Relaxed structures: amorphous SiO2/HfO2 with an oxide layer of 75% Nb and 25% V

Each slab has the added oxide between SiO2 below and HfO2 above. Learned potentials melted, quenched and relaxed it. DFT then relaxed only its middle, for up to 12 steps.

A slab (Hf24Nb6O116Si24V2), relaxed in r2SCAN:
172
Lattice="10.5 0 0 0 10.5 0 0 0 30" pbc="T T F"
O 3.287 2.171 5.348
O 3.533 9.895 5.292
O 1.272 0.677 5.381
O 3.229 7.18 5.641
O 9.991 2.781 5.735
Si 2.821 0.724 5.895
O 2.45 4.68 5.859
O 5.011 3.895 6.035
O 9.232 0.253 6.084
Si 0.002 1.269 6.142
O 7.404 2.807 6.191
Si 3.462 3.5 6.255
Si 3.416 8.642 6.322
Si 2.376 6.126 6.553
Si 8.826 3.444 6.663
O 0.836 6.633 6.715
O 8.62 5.064 6.761
Si 6.089 3.212 7.039
O 1.993 8.897 7.118
O 7.237 9.408 7.209
O 4.726 8.61 7.256
Si 8.752 9.887 7.383
O 3.221 0.674 7.501
O 6.768 6.92 7.455
Si 0.744 7.982 7.645
O 9.786 8.64 7.556
O 0.48 1.343 7.701
O 5.498 1.942 7.861
O 3.233 3.182 7.854
Si 7.53 5.58 7.877
Si 6.188 8.374 7.873
O 6.457 4.384 8.09
O 3.021 6.167 8.068
O 9.069 2.975 8.205
Si 3.953 1.817 8.403
O 8.807 0.345 8.703
Si 9.789 1.639 8.762
O 1.153 7.597 9.178
O 8.255 5.799 9.306
Si 2.119 6.304 9.438
O 6.266 8.51 9.51
O 4.001 1.748 9.992
O 1.046 5.18 9.991
O 10.389 1.874 10.193
O 3.269 6.318 10.573
Si 8.175 5.37 10.854
O 5.063 10.213 11.037
O 8.106 3.755 11.053
Si 6.125 9.018 11.053
Si 4.884 1.268 11.278
O 6.325 1.958 11.511
Si 0.436 5.23 11.526
O 9.513 5.994 11.544
O 6.86 5.918 11.553
Si 10.424 2.205 11.745
O 2.902 3.796 11.661
O 7.504 9.579 11.768
Si 3.099 5.408 11.922
O 0.083 3.759 12.088
O 5.475 7.949 12.075
O 1.325 1.576 12.243
Si 7.594 2.714 12.188
O 8.96 1.669 12.348
O 1.612 5.857 12.471
O 3.93 1.542 12.562
Si 2.614 2.514 12.598
Si 5.804 6.469 12.628
O 4.504 5.523 12.663
O 10.234 9.597 13.167
Nb 8.318 10.13 13.431
O 7.312 3.339 13.631
O 6.441 6.448 14.103
O 7.184 0.872 14.179
O 2.49 2.911 14.155
O 7.767 8.634 14.365
O 3.604 6.666 14.807
V 0.335 9.8 14.793
O 1.764 0.236 14.889
Si 7.014 7.452 15.215
O 9.486 0.103 15.273
Nb 3.252 1.625 15.345
O 4.435 0.158 15.435
Nb 6.85 2.505 15.417
O 5.028 2.684 15.4
O 10.319 2.523 15.727
O 0.24 8.278 15.769
O 10.456 5.332 16.079
O 8.118 6.75 16.149
O 5.841 8.12 16.109
O 7.875 3.873 16.42
Nb 3.884 6.474 16.484
O 7.063 1.278 16.817
Nb 9.935 3.647 16.95
O 5.522 5.516 16.904
Nb 9.957 6.926 16.875
O 2.612 1.837 16.965
O 2.628 5.209 16.997
Hf 4.867 9.61 16.982
O 3.296 8.382 17.071
Hf 7.026 5.104 18.084
O 9.145 5.522 18.321
O 0.874 6.957 18.318
O 8.94 7.998 18.315
O 0.886 3.428 18.427
O 8.993 2.751 18.516
O 6.361 3.243 18.617
O 6.254 9.904 18.561
O 3.706 10.383 18.615
O 1.148 10.301 18.714
O 6.62 7.159 18.779
Hf 7.447 1.477 18.865
O 3.5 3.279 18.927
O 3.547 6.75 18.916
Hf 2.294 1.55 19.018
Hf 2.37 4.979 18.986
Hf 2.215 8.547 18.983
O 8.603 10.271 19.095
V 7.565 8.623 19.272
O 6.066 5.134 20.053
Hf 9.961 6.624 20.103
Hf 10.01 3.338 20.234
Hf 5.016 3.357 20.231
O 6.022 1.466 20.336
O 0.821 5.14 20.328
Hf 5.024 6.828 20.297
Hf 4.907 10.275 20.303
Hf 10.234 10.356 20.262
O 0.777 1.65 20.39
O 0.628 8.454 20.355
O 3.454 8.636 20.634
O 6.077 8.609 20.647
O 3.475 1.4 20.698
O 8.738 1.655 20.727
O 3.62 5.019 20.736
O 8.569 8.286 20.728
O 8.804 4.984 20.771
O 4.656 3.27 22.355
O 9.909 3.265 22.372
O 4.657 6.772 22.352
O 9.908 6.767 22.372
O 4.655 10.273 22.355
O 9.907 10.263 22.369
O 2.128 6.77 22.549
O 2.131 3.27 22.553
O 7.382 3.273 22.56
O 7.384 6.775 22.561
O 2.128 10.267 22.55
O 7.38 10.276 22.562
Hf 3.248 1.519 22.836
Hf 3.247 5.022 22.836
Hf 3.246 8.52 22.834
Hf 8.499 1.523 22.856
Hf 8.499 5.023 22.856
Hf 8.498 8.525 22.855
Hf 5.909 3.274 23.943
Hf 5.909 6.774 23.941
Hf 0.666 10.265 23.949
Hf 5.907 10.275 23.944
Hf 0.668 3.266 23.951
Hf 0.666 6.768 23.951
O 4.617 1.526 24.312
O 9.876 1.517 24.325
O 4.616 5.027 24.31
O 9.871 5.015 24.329
O 4.616 8.524 24.308
O 9.871 8.523 24.328
O 1.818 1.516 24.368
O 7.059 1.526 24.378
O 1.814 5.021 24.368
O 7.056 5.025 24.373
O 1.815 8.514 24.368
O 7.056 8.526 24.374

A slab (Hf24Nb6O116Si24V2), relaxed in r2SCAN:
172
Lattice="10.5 0 0 0 10.5 0 0 0 30" pbc="T T F"
O 6.418 1.572 5.407
O 6.151 4.342 5.433
O 4.098 6.416 5.408
O 1.29 6.825 5.453
O 8.534 3.008 5.58
O 9.166 7.465 5.553
O 7.341 9.453 5.714
O 0.769 2.7 5.979
Si 6.956 3.012 5.977
O 10.021 4.987 6.042
Si 5.498 5.743 6.041
O 6.619 6.899 5.984
O 4.811 10.078 5.972
Si 2.75 7.057 6.147
Si 6.309 0.128 6.167
Si 10.364 6.546 6.183
Si 7.791 7.989 6.267
O 2.642 0.963 6.437
Si 9.867 3.431 6.388
O 2.774 8.665 6.378
Si 3.431 10.082 6.801
Si 2.055 2.389 6.935
O 3.116 3.634 6.956
O 5.06 5.32 7.547
O 2.64 6.227 7.541
O 6.863 2.955 7.61
O 6.517 0.387 7.752
O 10.346 6.828 7.794
Si 3.524 4.917 7.9
O 8.091 8.083 7.875
O 9.66 3.035 7.963
O 3.594 10.123 8.408
O 1.585 2.335 8.494
Si 6.589 1.735 8.637
Si 9.029 7.041 8.714
O 8.13 5.674 8.888
Si 0.241 2.896 9.167
O 5.222 1.937 9.453
O 3.397 4.606 9.459
O 7.714 1.467 9.749
O 6.013 7.035 9.758
Si 6.944 5.711 9.986
Si 3.142 9.867 9.96
O 10.245 1.754 10.138
O 0.524 4.204 10.071
O 5.95 4.455 10.099
O 9.354 7.428 10.267
O 1.543 9.739 10.257
O 3.916 8.511 10.411
Si 8.905 1.08 10.715
Si 4.43 4.559 10.69
O 9.404 10.041 10.825
O 3.556 0.629 10.885
Si 4.731 1.723 10.982
Si 5.064 7.54 10.982
O 7.672 5.803 11.43
Si 0.42 9.868 11.435
O 4.229 3.182 11.52
O 4.398 6.047 11.487
Si 0.74 4.499 11.667
Si 9.023 6.667 11.704
O 5.889 1.149 11.952
O 2.245 4.999 11.979
O 10.211 5.66 12.057
O 6.025 8.185 12.092
O 8.752 1.676 12.222
O 0.478 8.514 12.319
O 0.613 0.583 12.541
O 0.43 3.192 12.562
Si 10.18 1.85 13.025
O 8.68 7.461 13.101
O 3.588 7.983 13.12
Nb 3.101 6.074 13.386
Si 5.985 0.578 13.466
O 7.039 9.841 13.745
O 4.456 0.059 13.803
O 5.644 6.293 13.819
O 1.479 6.599 13.87
Nb 6.722 7.664 13.868
Nb 0.19 8.291 14.208
O 3.517 4.526 14.439
O 6.637 1.62 14.512
O 9.747 1.831 14.605
Nb 3.643 9.087 14.633
O 1.718 9.228 14.814
O 9.489 9.527 14.803
O 0.897 3.845 15.168
Hf 8.12 0.503 15.264
O 5.461 8.487 15.271
O 3.386 7.085 15.519
O 10.282 7.006 15.638
O 3.282 1.855 15.651
O 7.629 7.059 15.68
Nb 2.586 3.584 15.77
Hf 10.071 2.982 16.534
V 8.953 6.443 16.535
O 3.856 9.868 16.527
O 9.033 4.717 16.566
O 6.942 10.097 16.712
O 8.731 1.524 16.901
O 2.817 4.986 17.089
V 3.147 6.681 17.176
O 1.434 2.421 17.261
Nb 5.539 9.076 17.265
Hf 2.957 1.042 17.498
O 1.82 7.638 17.51
O 4.988 7.176 17.59
O 9.131 7.112 18.106
O 4.053 2.458 18.349
O 9.628 9.809 18.405
O 9.854 2.913 18.63
O 1.812 10.123 18.562
Hf 8.949 1.013 18.929
Hf 0.443 8.459 18.943
O 4.501 10.094 18.854
O 6.511 8.59 18.951
O 3.423 6.398 19.148
O 0.547 6.361 19.43
Hf 5.414 6.673 19.64
O 7.183 0.888 19.681
O 7.186 5.899 19.674
O 2.178 1.584 20.202
Hf 0.515 2.946 20.213
Hf 3.817 2.99 20.218
Hf 9.047 6.292 20.167
O 2.136 4.192 20.279
Hf 6.03 10.024 20.322
Hf 2.893 10.132 20.272
O 1.909 8.372 20.474
Hf 2.125 6.234 20.556
O 9.992 1.281 20.692
O 4.749 4.754 20.704
O 9.694 8.101 20.704
O 4.629 1.031 20.834
O 9.922 4.58 20.844
O 4.822 8.252 20.831
O 3.275 2.919 22.412
O 8.525 2.919 22.415
O 3.275 6.421 22.412
O 8.525 6.419 22.414
O 3.276 9.919 22.412
O 8.525 9.917 22.414
O 0.552 2.916 22.614
O 5.804 2.918 22.61
O 0.553 6.415 22.613
O 5.804 6.417 22.609
O 0.553 9.916 22.611
O 5.803 9.918 22.608
Hf 4.692 1.169 22.896
Hf 9.942 1.164 22.899
Hf 4.692 4.668 22.895
Hf 9.941 4.665 22.9
Hf 4.691 8.168 22.894
Hf 9.94 8.165 22.899
Hf 2.028 2.915 23.999
Hf 7.277 2.917 24
Hf 2.028 6.415 23.999
Hf 7.278 6.417 24
Hf 2.029 9.914 23.998
Hf 7.276 9.917 23.998
O 0.883 1.164 24.424
O 3.325 1.167 24.369
O 6.132 1.168 24.421
O 8.574 1.166 24.372
O 0.883 4.666 24.427
O 3.324 4.667 24.367
O 6.132 4.669 24.423
O 8.573 4.668 24.373
O 0.884 8.165 24.424
O 3.325 8.168 24.37
O 6.133 8.168 24.421
O 8.574 8.168 24.374

A slab (Hf24Nb6O116Si24V2), relaxed in r2SCAN:
172
Lattice="10.5 0 0 0 10.5 0 0 0 30" pbc="T T F"
O 2.559 4.74 5.307
O 4.433 6.752 5.321
O 5.259 4.156 5.377
O 10.474 4.151 5.644
Si 4.066 5.213 5.755
O 2.59 8.597 5.753
O 5.133 9.379 5.817
O 5.955 1.586 5.861
O 10.284 9.016 6.032
O 7.864 3.404 6.054
Si 6.244 3.152 6.241
Si 4.122 8.143 6.16
Si 1.242 4.993 6.258
O 0.971 6.608 6.29
O 7.634 10.082 6.318
Si 6.064 0.06 6.475
Si 1.165 8.214 6.461
Si 9.262 3.897 6.719
Si 8.955 9.348 6.957
O 3.843 5.244 7.354
O 9.126 5.378 7.361
O 8.441 7.936 7.531
O 5.896 3.523 7.787
O 1.379 4.453 7.81
O 4.256 7.725 7.758
O 9.848 2.943 7.933
O 5.434 0.229 7.975
O 1.408 8.662 7.994
O 6.817 6.023 8.134
Si 8.358 6.497 8.211
O 9.446 10.3 8.171
Si 3.867 6.323 8.548
Si 6.134 4.733 8.848
Si 0.545 3.571 8.908
O 2.462 6.647 9.331
Si 5.825 0.937 9.399
Si 1.7 8.081 9.443
O 7.225 1.676 9.578
O 4.85 5.508 9.554
O 1.225 2.365 9.717
Si 9.808 9.646 9.688
O 8.737 6.386 9.794
O 7.058 4.105 9.935
O 0.149 8.23 9.944
O 4.665 2.047 10.035
O 0.067 4.603 10.027
O 2.697 9.011 10.328
O 0.283 0.123 10.524
O 8.435 9.399 10.533
O 9.247 2.148 10.812
Si 7.789 2.921 10.785
O 5.571 10.485 10.759
Si 0.264 1.693 10.858
Si 9.435 5.37 10.892
O 8.545 4.277 11.684
Nb 5.009 1.536 11.797
Si 2.83 9.029 11.93
O 6.592 2.464 11.954
O 10.261 6.256 11.971
Si 8.276 9.273 12.136
O 0.953 1.945 12.307
O 4.266 8.48 12.418
O 2.844 0.079 12.454
O 1.642 8.146 12.535
O 6.953 8.411 12.564
O 8.151 0.257 12.805
O 3.602 2.379 12.819
Si 0.206 7.477 12.894
O 9.571 8.629 12.853
Si 2.266 1.48 13.091
Si 5.565 8.776 13.308
O 5.716 10.469 13.564
Si 7.232 0.531 14.11
O 0.388 6.952 14.404
O 7.251 2.088 14.536
O 1.917 1.405 14.665
O 5.362 7.884 14.665
O 6.321 5.107 15.223
O 7.78 10.065 15.283
Nb 7.481 3.715 15.545
O 9.153 4.595 15.63
O 1.615 5.258 15.727
O 8.636 7.318 15.678
O 0.002 10.264 15.896
Nb 10.268 6.147 16.02
Nb 5.235 6.584 16.085
O 5.368 0.263 16.179
V 1.339 0.776 16.212
Nb 8.984 9.006 16.332
O 4.218 4.868 16.603
O 2.636 10.36 16.85
O 0.093 7.973 17.036
O 3.635 7.175 17.097
O 0.705 1.986 17.212
O 7.19 3.099 17.184
O 6.494 7.154 17.19
Nb 2.574 5.384 17.271
V 4.409 0.424 17.415
O 3.859 2.037 17.38
O 0.33 5.659 17.77
O 8.284 9.127 18.022
O 2.305 3.99 18.695
O 4.892 9.437 18.65
O 5.516 1.275 18.974
O 8.932 1.295 19.037
O 8.99 3.804 19.031
O 2.192 6.485 19.034
Hf 0.348 7.577 19.034
O 5.459 3.832 19.137
O 8.882 6.736 19.142
O 1.915 8.949 19.083
Hf 0.134 2.479 19.222
Hf 7.151 7.719 19.173
Hf 7.225 2.72 19.287
O 5.373 6.73 19.314
O 1.982 1.394 19.39
Hf 3.79 2.632 19.386
Hf 3.674 7.93 19.386
O 10.341 9.232 20.302
O 7.126 9.307 20.439
Hf 9.013 5.2 20.537
Hf 8.832 0.024 20.576
O 0.358 3.964 20.643
Hf 2.015 5.149 20.623
Hf 5.473 5.21 20.641
Hf 1.781 10.337 20.572
Hf 5.371 10.484 20.553
O 7.266 4.087 20.814
O 3.684 4.063 20.907
O 0.29 6.522 20.93
O 3.66 9.334 20.887
O 0.086 1.245 21.017
O 3.888 1.388 21.043
O 7.146 1.351 21.003
O 7.224 6.579 21.018
O 3.628 6.618 21.082
O 1.947 0.173 22.693
O 5.445 0.174 22.693
O 8.949 0.174 22.694
O 1.945 5.425 22.692
O 5.447 5.425 22.692
O 8.948 5.424 22.691
O 1.947 2.699 22.885
O 5.447 2.7 22.888
O 8.944 2.7 22.885
O 1.946 7.951 22.884
O 5.447 7.951 22.887
O 8.946 7.95 22.885
Hf 0.195 1.585 23.175
Hf 3.696 1.584 23.176
Hf 7.195 1.585 23.177
Hf 0.195 6.835 23.174
Hf 3.696 6.836 23.174
Hf 7.196 6.836 23.174
Hf 1.947 4.171 24.275
Hf 5.447 4.171 24.275
Hf 8.946 4.171 24.275
Hf 1.946 9.421 24.276
Hf 5.447 9.421 24.277
Hf 8.947 9.421 24.277
O 0.195 5.465 24.648
O 3.695 5.465 24.648
O 7.198 5.464 24.648
O 0.197 0.215 24.651
O 3.696 0.215 24.651
O 7.196 0.213 24.65
O 0.196 3.024 24.698
O 3.696 3.024 24.701
O 7.196 3.023 24.703
O 0.197 8.273 24.7
O 3.695 8.273 24.7
O 7.197 8.273 24.702

A slab (Hf24Nb6O116Si24V2), relaxed in r2SCAN:
172
Lattice="10.5 0 0 0 10.5 0 0 0 30" pbc="T T F"
O 8.712 0.802 5.378
O 3.571 0.845 5.545
O 0.924 1.578 5.493
O 3.072 6.178 5.534
O 9.361 3.34 5.62
O 2.744 3.464 5.634
O 8.337 8.736 5.82
O 6.132 10.405 5.776
O 0.664 5.128 5.941
Si 9.87 1.815 5.958
O 8.807 6.131 6.03
O 4.128 8.732 6.004
Si 2.43 1.911 6.062
Si 7.721 10.218 6.122
Si 2.249 4.91 6.182
Si 4.583 10.281 6.303
Si 9.651 4.77 6.364
Si 3.612 7.319 6.59
Si 8.448 7.494 6.86
O 4.711 6.505 7.469
O 9.931 1.533 7.562
O 7.008 7.413 7.554
O 2.352 7.602 7.6
O 2.51 1.845 7.689
O 7.852 10.403 7.734
O 2.392 4.998 7.807
O 4.439 0.126 7.906
O 9.295 4.494 7.937
O 9.434 7.773 8.138
O 7.606 2.42 8.23
O 6.715 4.896 8.318
Si 6.062 6.389 8.329
Si 8.604 1.15 8.415
Si 2.115 6.365 8.639
Si 3.667 1.329 8.708
Si 7.96 3.932 8.689
O 4.771 2.489 9.084
O 0.64 6.387 9.29
Si 10.031 7.499 9.622
O 2.792 0.701 9.887
O 5.761 6.628 9.889
O 8.975 0.989 9.965
O 3.017 6.308 9.974
O 8.266 4.034 10.267
O 8.805 6.853 10.456
O 0.239 8.643 10.614
Si 5.258 2.543 10.684
O 6.65 1.745 10.867
O 5.369 4.13 10.99
O 0.248 3.697 11.176
Si 5.543 5.734 11.237
Si 8.119 1.277 11.317
Si 2.835 0.901 11.479
Si 9.207 3.843 11.56
Si 2.832 6.167 11.585
O 4.296 1.632 11.659
Si 8.341 6.476 11.956
Si 1.166 8.771 11.99
O 2.306 9.94 11.993
O 1.849 1.98 12.112
O 2.397 4.691 12.073
O 6.821 6.078 12.136
O 4.337 6.352 12.104
O 8.216 10.382 12.083
O 1.868 7.322 12.163
O 8.73 2.457 12.251
Si 1.36 3.491 12.34
O 9.13 5.172 12.492
O 8.544 7.863 12.776
Si 7.822 9.29 13.168
O 0.289 9.037 13.386
O 6.269 9.419 13.498
O 0.803 3.514 13.863
O 4.96 3.969 13.897
O 0.255 6.68 14.252
V 9.877 8.075 14.613
O 8.488 9.452 14.657
O 7.622 1.413 15.011
O 8.289 6.89 15.044
O 3.221 5.974 15.056
V 4.231 4.516 15.22
O 4.36 10.271 15.251
Hf 6.338 10.265 15.316
O 1.791 1.005 15.558
Hf 1.147 2.946 15.701
O 3.043 3.375 15.786
O 2.211 8.526 15.786
Hf 1.615 6.627 15.872
O 8.203 4.174 16.047
O 10.254 7.997 16.323
Nb 2.856 10.214 16.305
O 0.395 4.898 16.432
O 9.993 1.833 16.492
O 5.38 4.751 16.471
Nb 8.548 5.931 16.531
O 5.77 1.383 16.626
Nb 8.105 2.228 16.555
O 6.376 8.801 16.707
O 7.147 6.326 17.813
O 3.582 0.856 17.934
O 7.924 0.926 17.893
O 3.819 8.993 17.873
O 1.676 6.586 18.021
O 1.385 10.065 17.994
O 1.39 2.949 18.103
O 6.859 3.188 18.149
O 9.604 6.419 18.205
O 4.557 6.61 18.308
Nb 5.535 8.324 18.277
Nb 5.446 1.564 18.402
O 9.359 3.242 18.405
Hf 0.109 1.184 18.517
O 4.331 3.213 18.472
Hf 5.559 4.844 18.491
Hf 0.432 4.743 18.556
Hf 0.318 8.325 18.554
O 9.531 9.887 18.675
O 5.864 10.21 18.957
O 7.114 8.276 19.607
Hf 3.014 10.082 19.603
Hf 3.047 6.64 19.748
Hf 7.839 10.31 19.736
Hf 2.799 2.888 19.752
Nb 8.094 3.159 19.821
Hf 8.249 6.582 19.792
O 1.611 1.204 19.946
O 1.887 4.797 19.897
O 1.807 8.363 19.901
O 7.07 4.837 20.005
O 6.862 1.669 20.105
O 4.197 1.331 20.247
O 9.385 1.445 20.207
O 9.589 4.834 20.238
O 4.368 5.002 20.23
O 9.681 7.983 20.232
O 4.328 8.342 20.228
O 3.109 3.088 21.862
O 8.364 3.106 21.862
O 3.115 6.577 21.868
O 8.367 6.606 21.86
O 3.108 10.101 21.871
O 8.361 10.095 21.87
O 5.638 3.097 22.049
O 0.386 3.099 22.064
O 0.394 6.6 22.06
O 5.64 6.594 22.051
O 0.387 10.097 22.076
O 5.633 10.098 22.065
Hf 4.518 4.844 22.346
Hf 9.774 4.852 22.347
Hf 4.526 8.343 22.349
Hf 4.517 1.349 22.352
Hf 9.774 1.349 22.354
Hf 9.774 8.347 22.359
Hf 7.102 3.101 23.442
Hf 7.108 6.597 23.442
Hf 1.858 3.095 23.451
Hf 1.857 6.591 23.453
Hf 1.859 10.095 23.459
Hf 7.105 10.099 23.45
O 3.148 1.348 23.828
O 8.394 1.356 23.816
O 3.147 4.835 23.822
O 8.394 4.856 23.813
O 3.15 8.339 23.816
O 8.397 8.348 23.826
O 0.707 1.35 23.884
O 5.955 1.354 23.875
O 0.705 4.85 23.88
O 5.953 4.848 23.871
O 0.709 8.342 23.89
O 5.958 8.345 23.874

A slab (Hf24Nb6O116Si24V2), relaxed in r2SCAN:
172
Lattice="10.5 0 0 0 10.5 0 0 0 30" pbc="T T F"
O 4.519 5.859 5.32
O 4.384 8.617 5.421
O 6.736 7.377 5.459
O 4.951 3.143 5.654
O 8.844 5.83 5.797
Si 5.155 7.275 5.843
O 5.227 0.574 5.856
O 8.979 3.137 5.996
O 2.621 10.382 6.109
O 0.638 4.596 6.253
Si 4.517 4.554 6.311
Si 4.161 9.939 6.328
Si 8.043 7.101 6.394
O 8.569 0.456 6.502
Si 9.541 4.578 6.512
O 9.036 8.365 6.455
O 1.422 2.11 6.563
Si 5.426 1.963 6.671
Si 8.461 1.982 7.018
O 3.075 4.313 7.004
Si 1.598 0.597 7.144
Si 1.624 3.633 7.118
O 6.899 2.22 7.237
Si 9.264 9.726 7.292
O 0.322 10.137 7.337
O 5.689 4.797 7.418
O 5.017 7.252 7.469
O 7.51 6.721 7.891
O 4.508 1.939 8.025
O 4.37 9.854 7.967
O 9.303 4.631 8.146
Si 6.006 6.187 8.19
O 9.339 2.092 8.399
O 2.257 0.732 8.623
O 1.1 3.578 8.671
Si 3.866 0.668 8.809
O 8.564 9.489 8.759
Si 10.008 3.449 9.031
O 5.684 6.147 9.777
Si 9.104 8.849 10.148
O 10.175 7.585 10.194
O 4.342 0.644 10.318
O 9.52 3.485 10.562
O 1.995 9.671 10.744
O 7.731 8.439 10.875
O 0.632 1.593 11.064
O 9.878 9.899 11.102
Si 5.146 6.344 11.297
O 3.898 7.449 11.311
Si 0.812 0.038 11.469
O 0.634 5.538 11.68
Si 0.144 7.073 11.69
Si 2.836 8.637 11.731
Si 9.911 2.449 11.753
O 4.707 4.858 11.834
Si 4.567 0.622 11.908
O 6.126 0.391 12.206
O 6.367 6.845 12.277
Si 7.708 7.772 12.348
O 1.481 7.853 12.31
O 8.753 1.525 12.388
O 4.179 2.131 12.444
O 3.745 9.799 12.499
O 9.228 7.116 12.556
Si 4.036 3.722 12.797
O 2.466 4.027 12.806
Si 0.979 4.567 12.927
O 10.469 3.325 12.977
O 1.071 0.127 13.09
O 7.73 8.988 13.463
Nb 7.414 0.779 13.57
O 6.772 2.201 14.268
O 4.59 3.984 14.301
O 0.755 5.352 14.33
O 10.4 8.868 14.601
O 7.581 6.933 14.78
O 5.637 10.255 14.778
Nb 0.975 10.376 14.977
Nb 8.634 8.532 15.225
O 8.443 0.116 15.269
O 8.777 4.678 15.343
O 2.816 10.184 15.318
O 0.283 1.494 15.523
V 10.216 5.393 15.728
V 4.46 0.165 15.814
Si 4.867 3.463 15.794
O 2.449 6.671 15.859
O 4.537 1.896 16.02
O 9.812 6.971 16.079
Nb 7.046 5.763 16.152
O 6.354 3.966 16.277
O 5.298 6.517 16.282
O 3.866 4.215 16.858
O 7.805 8.656 16.893
Hf 9.405 1.022 16.973
O 0.205 9.876 17.023
Nb 3.56 6.23 17.065
O 0.386 4.533 17.151
O 4.735 9.892 17.278
O 7.928 5.661 17.747
O 8.113 2.253 17.83
O 0.092 2.028 18.387
O 3.092 7.553 18.489
O 2.463 5.187 18.631
Hf 7.339 3.853 18.734
O 5.595 5.13 18.733
O 5.629 2.598 18.803
O 5.848 7.782 18.807
O 2.411 2.658 18.89
Nb 0.8 3.881 18.863
Hf 7.628 8.777 18.897
O 9.014 10.431 18.95
O 9.476 7.711 19.003
O 2.318 10.051 18.97
Hf 0.401 9.317 19.066
Hf 4.06 3.883 19.193
Hf 4.283 9.22 19.157
O 9.371 4.035 19.424
O 6.314 10.2 19.493
Hf 9.491 1.71 20.125
Hf 2.277 1.163 20.314
O 0.678 5.406 20.253
Hf 9.251 6.186 20.336
Hf 5.802 6.438 20.317
Hf 2.42 6.597 20.268
Hf 5.762 1.373 20.369
O 7.47 5.227 20.448
O 0.435 0.234 20.519
O 4.083 0.195 20.545
O 7.594 2.399 20.661
O 4.032 5.344 20.663
O 7.621 7.779 20.748
O 0.936 8.007 20.654
O 4.094 2.649 20.837
O 0.692 2.726 20.782
O 4.133 7.92 20.791
O 2.39 1.476 22.431
O 5.883 1.473 22.432
O 9.377 1.473 22.433
O 2.387 6.732 22.406
O 5.88 6.727 22.41
O 9.379 6.728 22.407
O 2.387 4.002 22.616
O 5.882 4 22.626
O 9.383 3.999 22.622
O 2.389 9.259 22.604
O 5.892 9.256 22.607
O 9.387 9.257 22.605
Hf 0.635 2.887 22.914
Hf 4.134 2.884 22.918
Hf 7.632 2.886 22.919
Hf 0.638 8.142 22.884
Hf 4.139 8.139 22.886
Hf 7.637 8.139 22.889
Hf 2.39 0.218 24.008
Hf 5.89 0.218 24.011
Hf 9.387 0.217 24.01
Hf 2.386 5.48 23.995
Hf 5.883 5.48 24.002
Hf 9.384 5.48 23.997
O 0.636 1.513 24.384
O 4.136 1.512 24.393
O 7.632 1.514 24.394
O 0.637 4.332 24.431
O 4.131 4.33 24.439
O 7.635 4.332 24.437
O 0.634 6.772 24.356
O 4.132 6.772 24.363
O 7.632 6.772 24.365
O 0.639 9.569 24.422
O 4.14 9.568 24.422
O 7.641 9.569 24.428
